Relaxed surfaces of HfTi3O8 (P-1)

Miller indices refer to the conventional cell with roughly a = 4.9 Å, b = 5.2 Å, c = 9.9 Å, alpha = 92.0°, beta = 91.1°, gamma = 99.2°. A slab's termination, or an adsorbate's site, needn't be the most stable one. Unless it was free, the lattice is the bulk crystal's, which may come from another functional.

A (010) slab (6 Hf, 48 O and 18 Ti atoms), relaxed in r2SCAN+rVV10:
72
Lattice="4.8654 0 0 0.1324 9.867 0 0 0 29.8901" pbc="T T F"
O 4.453 0.568 7.541
O 4.314 5.725 7.554
O 1.55 3.238 7.667
O 1.925 8.079 7.708
Hf 3.184 1.89 8.299
Ti 3.229 6.83 8.447
Ti 0.564 4.434 8.529
Ti 0.808 9.24 8.523
O 1.83 0.769 9.11
O 1.839 5.738 9.1
O 3.91 3.482 9.253
O 4.201 8.239 9.288
O 4.013 1.176 10.151
O 4.048 5.943 10.156
O 1.185 3.728 10.334
O 1.471 8.716 10.381
Ti 2.571 4.988 10.812
Ti 2.572 0.18 10.959
Ti 4.81 2.608 11.168
Hf 4.957 7.474 11.203
O 1.448 1.414 11.69
O 1.669 6.231 11.769
O 3.331 3.602 11.885
O 3.485 8.617 12.031
O 3.824 1.138 12.661
O 3.953 6.194 12.786
O 0.717 3.529 12.939
O 0.983 8.378 13.01
Hf 2.372 2.318 13.46
Ti 2.515 7.195 13.522
Ti 4.746 9.611 13.791
Ti 4.639 4.791 13.875
O 1.078 1.04 14.305
O 1.227 6.029 14.313
O 3.122 3.857 14.599
O 3.26 8.632 14.592
O 3.291 1.475 15.298
O 3.429 6.25 15.291
O 0.459 4.077 15.577
O 0.608 9.066 15.585
Ti 1.912 5.315 16.015
Ti 1.804 0.496 16.099
Ti 4.036 2.911 16.369
Hf 4.179 7.789 16.431
O 0.702 1.729 16.881
O 0.969 6.578 16.951
O 2.597 3.912 17.104
O 2.727 8.969 17.229
O 3.066 1.489 17.859
O 3.22 6.504 18.005
O 4.881 3.876 18.121
O 0.237 8.693 18.2
Hf 1.594 2.633 18.687
Ti 1.741 7.498 18.723
Ti 3.847 0.059 18.931
Ti 3.979 5.119 19.078
O 0.215 1.391 19.509
O 0.501 6.378 19.556
O 2.503 4.163 19.734
O 2.537 8.931 19.739
O 2.35 1.867 20.602
O 2.641 6.624 20.637
O 4.712 4.369 20.79
O 4.72 9.337 20.78
Ti 0.877 0.867 21.367
Ti 3.322 3.277 21.443
Ti 1.121 5.673 21.361
Hf 3.367 8.217 21.591
O 4.626 2.027 22.182
O 0.135 6.868 22.223
O 2.237 4.382 22.336
O 2.098 9.538 22.349

A (11-2) slab (8 Hf, 64 O and 24 Ti atoms), relaxed in r2SCAN+rVV10:
96
Lattice="7.6064 0 0 0.3444 11.694 0 0 0 25.5011" pbc="T T F"
O 1.317 10.165 7.53
O 4.978 4.233 7.647
O 7.628 1.028 7.844
O 4.663 1.594 7.925
O 4.053 6.944 7.877
O 1.088 7.215 7.889
O 5.82 9.702 8.035
O 2.115 4.099 8.099
Hf 7.646 8.921 8.492
Ti 3.749 3.204 8.558
Ti 2.37 6.266 8.638
Ti 5.917 0.591 8.66
Hf 0.539 2.82 8.786
Ti 5.497 5.587 8.829
Ti 4.482 8.603 8.828
Ti 1.79 11.396 8.756
O 2.194 1.63 9.067
O 6.156 7.416 9.107
O 7.031 4.545 9.228
O 3.334 10.212 9.16
O 3.927 4.998 9.665
O 7.843 10.739 9.657
O 6.541 1.902 9.847
O 2.916 7.643 9.859
O 4.979 0.065 10.224
O 1.385 5.821 10.327
O 4.029 2.664 10.484
O 0.389 8.481 10.507
O 1.066 3.228 10.726
O 5.026 8.947 10.672
O 1.809 0.035 10.915
O 5.94 5.856 10.997
Ti 7.664 4.885 11.218
Hf 3.92 10.667 11.175
Ti 2.32 1.936 11.306
Ti 6.34 7.755 11.309
Ti 5.6 1.5 11.505
Ti 2.014 7.356 11.495
Hf 4.351 4.469 11.613
Ti 0.631 10.266 11.558
O 2.363 9.264 11.829
O 6.134 3.417 11.892
O 6.875 0.226 11.96
O 3.317 6.174 12.111
O 3.867 0.809 12.322
O 0.284 6.693 12.298
O 6.91 9.315 12.495
O 2.951 3.426 12.58
O 1.337 1.769 12.921
O 5.329 7.575 13.006
O 0.42 4.387 13.179
O 4.349 10.197 13.203
O 1.315 10.715 13.39
O 5.019 4.97 13.541
O 5.76 1.779 13.609
O 2.27 7.626 13.672
Hf 7.543 0.727 13.888
Ti 4.002 6.624 13.943
Ti 6.294 3.696 13.996
Ti 2.618 9.534 14.006
Ti 1.968 3.26 14.195
Ti 5.899 9.135 14.192
Ti 4.231 0.311 14.283
Hf 0.712 6.223 14.326
O 6.298 11.033 14.504
O 2.479 5.161 14.586
O 3.222 1.968 14.775
O 7.213 7.943 14.829
O 0.258 2.531 15.017
O 4.243 8.409 14.994
O 3.247 11.069 15.174
O 6.915 5.131 15.277
O 1.716 9.247 15.642
O 5.353 3.294 15.654
O 0.361 0.197 15.836
O 4.395 6.151 15.844
O 4.863 0.651 16.273
O 1.298 6.677 16.341
O 2.094 3.566 16.434
O 6.082 9.473 16.394
Hf 3.749 2.376 16.715
Ti 2.842 5.494 16.745
Ti 7.757 8.287 16.673
Ti 6.741 11.303 16.672
Ti 5.977 4.605 16.841
Ti 0.538 1.992 16.943
Ti 2.262 10.624 16.863
Hf 4.592 7.969 17.009
O 2.172 1.097 17.402
O 6.418 7.188 17.466
O 7.231 3.602 17.577
O 3.544 9.675 17.612
O 0.579 9.946 17.625
O 4.266 4.168 17.657
O 6.917 0.963 17.855
O 3.315 6.725 17.971

A (-112) slab (8 Hf, 64 O and 24 Ti atoms), relaxed in r2SCAN+rVV10:
96
Lattice="6.4609 0 0 -0.5544 12.4338 0 0 0 26.3535" pbc="T T F"
O 4.501 11.358 7.408
O 1.564 5.13 7.496
O 0.85 12.071 7.845
O -0.114 2.886 7.897
O 4.181 6.037 7.87
O 3.046 9.005 7.956
O 3.554 0.815 8.34
O 2.958 3.137 8.448
Ti -0.013 5.057 8.403
O -0.104 6.947 8.418
Ti 2.894 11.343 8.368
Hf 1.532 1.574 8.518
O 5.783 9.337 8.53
Ti 4.416 7.753 8.637
Ti 5.76 11.218 8.691
Ti 4.773 2.308 8.845
Ti 2.89 5.028 8.807
Hf 1.246 8.482 8.851
O 6.125 0.902 9.354
O 4.935 4.171 9.47
O 2.614 7.075 9.471
O 1.52 10.376 9.568
O 1.085 4.788 9.845
O 4.034 11.15 9.77
O 1.842 1.369 10.463
O 4.75 7.593 10.495
O 4.414 1.998 10.784
O 0.848 8.275 10.885
O 3.136 5.222 10.973
O -0.269 11.444 10.99
Ti 0 1.189 11.32
Ti 2.942 7.387 11.397
O 0.131 3.042 11.529
Hf 4.627 3.942 11.572
O 2.981 9.225 11.579
Ti 1.078 10.178 11.557
Ti 1.376 4.58 11.747
O 5.975 5.486 11.798
Hf 4.301 10.815 11.772
O 2.342 11.689 11.799
Ti 3.034 1.084 11.99
Ti 5.988 7.324 12.014
O 2.735 3.254 12.378
O 5.73 9.451 12.392
O 5.05 0.346 12.493
O 1.577 6.466 12.463
O 1.219 0.958 12.763
O 4.192 7.104 12.844
O 1.334 9.953 13.51
O 4.862 3.665 13.59
O 1.03 4.277 13.86
O 3.949 10.591 13.89
O 3.345 1.37 13.975
O -0.203 7.606 13.962
Ti 5.999 9.733 14.34
Ti 3.046 3.539 14.363
Ti 4.705 0.043 14.607
O 3.184 5.368 14.554
Hf 1.225 6.242 14.582
O -0.449 11.571 14.556
Hf 1.454 0.681 14.781
O 5.95 1.581 14.824
Ti 4.448 6.88 14.797
O 2.545 7.832 14.775
Ti 6.08 3.434 15.033
Ti 2.585 9.67 14.956
O 5.795 5.613 15.363
O 2.39 11.835 15.38
O 4.678 8.782 15.469
O 1.667 2.625 15.569
O 4.239 3.254 15.891
O 0.776 9.464 15.858
O 4.441 12.269 16.508
O 1.493 5.907 16.583
O 4.006 6.681 16.786
O 1.146 0.452 16.883
O 2.912 9.982 16.883
O -0.045 3.722 17
Ti 1.307 2.316 17.509
Hf 4.28 8.575 17.503
Ti 2.636 12.029 17.547
Ti -0.234 5.839 17.663
Ti 1.111 9.304 17.717
Hf 4.549 3.049 17.835
O -0.256 7.72 17.824
O 3.123 1.486 17.906
O 5.631 10.11 17.936
O 2.527 3.808 18.014
Ti 2.632 5.714 17.985
Ti 5.54 12 17.951
O 2.48 8.052 18.397
O 6.195 1.737 18.456
O 4.676 4.986 18.509
O 1.345 11.02 18.483
O 1.025 5.699 18.946
O 3.962 11.927 18.857

A (1-10) slab (6 Hf, 48 O and 18 Ti atoms), relaxed in r2SCAN+rVV10 with the first 32 atoms held:
72
Lattice="6.4609 0 0 -0.1741 9.8664 0 0 0 28.0508" pbc="T T F"
Hf 4.657 2.234 11.826
Ti 4.535 7.135 11.91
O 2.741 1.263 12.057
O 2.692 6.146 12.093
O 3.214 3.697 12.16
O 3.165 8.58 12.195
Ti 1.372 2.708 12.343
Hf 1.25 7.609 12.426
O 5.978 3.37 12.954
O 5.75 8.229 12.996
O 4.889 0.798 13.222
O 4.763 5.802 13.249
Ti 3.029 0.234 13.799
Ti 2.925 5.146 13.796
O 1.019 1.149 13.855
O 0.884 6.102 13.98
O 1.602 3.73 14.071
O 1.467 8.682 14.195
Ti 6.021 4.685 14.255
Ti 5.918 9.598 14.252
O 4.183 4.03 14.802
O 4.058 9.033 14.829
O 3.197 1.602 15.055
O 2.968 6.461 15.097
Hf 1.236 2.222 15.625
Ti 1.114 7.124 15.708
O 5.782 1.251 15.856
O 5.732 6.135 15.891
O 6.255 3.685 15.958
O 6.206 8.569 15.993
Ti 4.412 2.696 16.141
Hf 4.29 7.598 16.225
O 4.255 7.055 6.931
O 1.356 7.346 6.922
Hf 6.032 7.272 7.722
Ti 2.782 6.97 7.964
O 6.32 5.531 8.56
O 2.544 5.338 8.814
O 5.911 8.799 8.869
O 1.762 0.849 9.307
O 2.883 8.26 9.279
Ti 0.148 0.308 9.977
O 4.698 3.752 10.225
Ti 6.103 5.025 10.218
O 4.601 0.718 10.3
O 4.363 6.234 10.296
Ti 2.747 9.734 10.341
Ti 3.076 4.834 10.482
O 1.203 4.138 10.854
O 0.931 9.141 11.112
O 0.177 1.808 11.233
O -0.026 6.54 11.284
O 2.512 3.292 16.767
O 2.309 8.023 16.818
O 1.555 0.691 16.939
O 1.283 5.693 17.197
Ti 5.871 4.997 17.569
Ti 6.2 0.097 17.709
O 4.584 3.597 17.755
Ti 2.844 4.807 17.833
O 4.249 6.079 17.826
O 4.346 9.113 17.751
Ti 2.338 9.524 18.073
O 0.724 8.982 18.744
O 6.063 1.571 18.772
O 3.036 1.032 19.182
O -0.058 4.493 19.237
O 2.627 4.3 19.491
Ti 6.165 2.862 20.086
Hf 2.915 2.559 20.329
O 1.13 2.485 21.129
O 4.692 2.777 21.12

A (010) slab (8 Hf, 64 O and 24 Ti atoms), relaxed in r2SCAN+rVV10 with the first 32 atoms held:
96
Lattice="4.8654 0 0 0.1324 9.867 0 0 0 34.9338" pbc="T T F"
O 1.2 0.924 14.176
O 1.27 5.928 14.222
O 3.083 3.826 14.779
O 3.098 8.71 14.772
O 3.453 1.396 15.118
O 3.468 6.28 15.111
O 0.416 4.178 15.668
O 0.485 9.183 15.714
Ti 1.911 0.383 15.995
Ti 1.99 5.296 16.007
Ti 4.089 2.857 16.346
Hf 4.112 7.76 16.425
O 0.829 1.763 16.63
O 0.95 6.624 16.768
O 2.599 3.895 17.231
O 2.598 8.849 17.346
O 3.125 1.317 17.588
O 3.124 6.272 17.703
O 4.772 3.543 18.166
O 4.894 8.404 18.303
Hf 1.611 2.407 18.509
Ti 1.633 7.31 18.588
Ti 3.733 4.871 18.927
Ti 3.812 9.783 18.938
O 0.372 0.984 19.219
O 0.442 5.988 19.265
O 2.255 3.886 19.823
O 2.27 8.77 19.816
O 2.625 1.456 20.162
O 2.64 6.34 20.155
O 4.453 4.238 20.712
O 4.523 9.243 20.758
O 4.483 0.752 7.59
O 4.346 5.908 7.633
O 1.544 3.426 7.827
O 1.873 8.237 7.833
Hf 3.232 2.083 8.375
Ti 3.244 7.016 8.523
Ti 0.789 9.439 8.631
Ti 0.577 4.654 8.676
O 1.917 0.894 9.133
O 1.916 5.9 9.195
O 3.921 3.665 9.419
O 4.13 8.471 9.432
O 4.11 1.326 10.153
O 4.146 6.11 10.165
O 1.216 3.959 10.497
O 1.434 8.923 10.511
Ti 2.704 5.154 10.926
Ti 2.666 0.3 10.982
Ti 4.875 2.744 11.232
Hf 4.956 7.628 11.297
O 1.548 1.574 11.643
O 1.704 6.422 11.773
O 3.377 3.73 12.039
O 3.433 8.703 12.189
O 3.887 1.191 12.589
O 3.932 6.181 12.702
O 0.707 3.492 13.072
O 0.872 8.351 13.185
Hf 2.423 2.343 13.465
Ti 2.479 7.228 13.529
Ti 4.59 4.823 13.895
Ti 4.659 9.703 13.883
Ti 1.133 5.344 21.038
Ti 1.064 0.464 21.051
Ti 3.244 2.938 21.405
Hf 3.3 7.823 21.469
O 4.851 1.815 21.749
O 0.15 6.674 21.861
O 1.791 3.985 22.231
O 1.836 8.976 22.345
O 2.29 1.463 22.744
O 2.346 6.437 22.895
O 4.019 3.744 23.161
O 4.175 8.592 23.291
Hf 0.767 2.538 23.637
Ti 0.848 7.423 23.701
Ti 3.018 5.012 24.008
Ti 3.056 9.866 23.952
O 4.289 1.243 24.423
O 4.507 6.207 24.436
O 1.577 4.056 24.769
O 1.612 8.84 24.78
O 1.593 1.696 25.502
O 1.802 6.501 25.514
O 3.807 4.266 25.739
O 3.806 9.272 25.801
Ti 0.069 0.727 26.303
Ti 0.281 5.512 26.258
Ti 2.479 3.15 26.411
Hf 2.491 8.083 26.558
O 3.85 1.93 27.101
O 4.179 6.74 27.107
O 1.377 4.258 27.301
O 1.24 9.415 27.344

A (-112) slab (12 Hf, 96 O and 36 Ti atoms), relaxed in r2SCAN+rVV10 with the first 48 atoms held:
144
Lattice="6.4609 0 0 -0.5544 12.4338 0 0 0 32.3817" pbc="T T F"
O 4.889 3.622 13.55
O 1.343 9.911 13.528
O 1.019 4.287 13.837
O 3.924 10.596 13.924
O 3.339 1.345 14.01
O -0.206 7.579 13.952
Ti 3.029 3.528 14.351
Ti 5.966 9.727 14.361
O 3.197 5.379 14.509
Hf 1.236 6.217 14.582
O -0.452 11.562 14.588
Ti 4.709 0.026 14.667
Ti 4.412 6.909 14.701
Hf 1.424 0.717 14.786
O 2.558 7.806 14.78
O 5.924 1.556 14.858
Ti 6.092 3.407 15.017
Ti 2.601 9.642 15.006
O 5.782 5.59 15.358
O 4.642 8.773 15.444
O 2.312 11.789 15.416
O 1.641 2.648 15.531
O 4.232 3.313 15.818
O 0.763 9.457 15.839
O 4.383 12.223 16.542
O 1.468 5.934 16.564
O 1.058 0.473 16.938
O 4.059 6.599 16.851
O -0.081 3.656 17.024
O 2.834 9.891 16.966
Ti 6.069 5.839 17.365
Ti 2.545 12.038 17.376
O -0.224 7.69 17.524
O 3.143 1.44 17.602
Hf 4.276 8.529 17.596
Ti 1.288 2.338 17.681
Ti 0.991 9.22 17.715
Hf 4.464 3.029 17.8
O 5.598 10.118 17.794
O 2.503 3.868 17.872
Ti 2.671 5.719 18.031
Ti 5.641 11.954 18.02
O 5.907 1.667 18.43
O 2.361 7.902 18.372
O 4.681 4.959 18.545
O 1.222 11.085 18.458
O 0.812 5.624 18.832
O 3.803 11.769 18.854
O 4.503 11.369 7.412
O 1.561 5.13 7.488
O 0.861 12.066 7.843
O -0.104 2.868 7.905
O 4.186 6.049 7.875
O 3.036 9.058 7.966
O 3.561 0.811 8.343
Ti -0.019 5.07 8.397
O -0.1 6.962 8.415
Ti 2.882 11.323 8.389
Hf 1.545 1.567 8.531
O 2.957 3.137 8.458
O 5.781 9.347 8.523
Ti 4.429 7.768 8.638
Ti 5.751 11.238 8.678
Ti 4.78 2.296 8.843
Ti 2.887 5.03 8.798
Hf 1.241 8.513 8.85
O 6.136 0.882 9.359
O 4.94 4.171 9.455
O 2.608 7.093 9.453
O 1.516 10.396 9.591
O 1.086 4.815 9.836
O 4.039 11.151 9.786
O 1.854 1.345 10.476
O 4.749 7.601 10.484
O 4.426 1.992 10.781
O 0.85 8.284 10.885
O 3.138 5.227 10.965
O -0.264 11.457 11.048
Ti -0.002 1.179 11.325
Ti 2.917 7.397 11.364
O 0.146 3.046 11.494
Hf 4.633 3.941 11.558
O 2.982 9.228 11.581
Ti 1.081 10.185 11.604
Ti 1.376 4.575 11.736
O 5.971 5.494 11.786
Hf 4.299 10.823 11.792
O 2.339 11.691 11.837
Ti 3.047 1.088 12.009
Ti 6.01 7.328 12.004
O 2.738 3.242 12.363
O 1.577 6.478 12.444
O 5.716 9.446 12.412
O 5.045 0.358 12.5
O 1.212 0.983 12.786
O 4.188 7.118 12.824
O 1.512 2.128 19.558
O 4.488 8.264 19.595
O 4.124 2.768 19.938
O 0.655 8.888 19.882
O 2.963 6.005 20.019
O 5.891 12.235 19.97
Ti 6.151 1.919 20.378
Ti 2.654 8.158 20.372
O 2.807 9.99 20.544
O 6.19 3.752 20.595
Ti 4.324 4.671 20.646
Hf 0.847 10.857 20.59
O 2.718 0.018 20.801
Hf 1.067 5.305 20.824
Ti 4.065 11.495 20.778
O 5.554 6.2 20.888
Ti 2.783 1.849 21.018
Ti 5.702 8.068 21.057
O 5.41 10.223 21.334
O 2.563 4.019 21.417
O 4.85 0.962 21.497
O 1.275 7.254 21.601
O 0.951 1.645 21.898
O 3.847 7.902 21.905
O 4.615 4.432 22.545
O 1.107 10.529 22.595
O 3.63 11.285 22.791
O 3.092 2.153 22.929
O 0.76 5.075 22.927
O 6.026 8.364 23.023
Hf 4.46 0.734 23.532
Ti 0.92 6.95 23.539
Ti 2.813 4.217 23.584
Ti 1.271 1.478 23.744
Ti 5.856 10.442 23.704
O 2.743 6.109 23.924
Hf 4.155 7.68 23.85
O 5.825 12.333 23.859
O 5.801 2.284 23.967
Ti 5.719 4.177 23.985
O 2.139 8.435 24.039
Ti 2.264 10.358 23.993
O 2.665 0.188 24.415
O 1.514 3.198 24.507
O 5.804 6.378 24.477
O 4.285 9.614 24.539
O 4.14 4.117 24.894
O 0.643 10.312 24.97
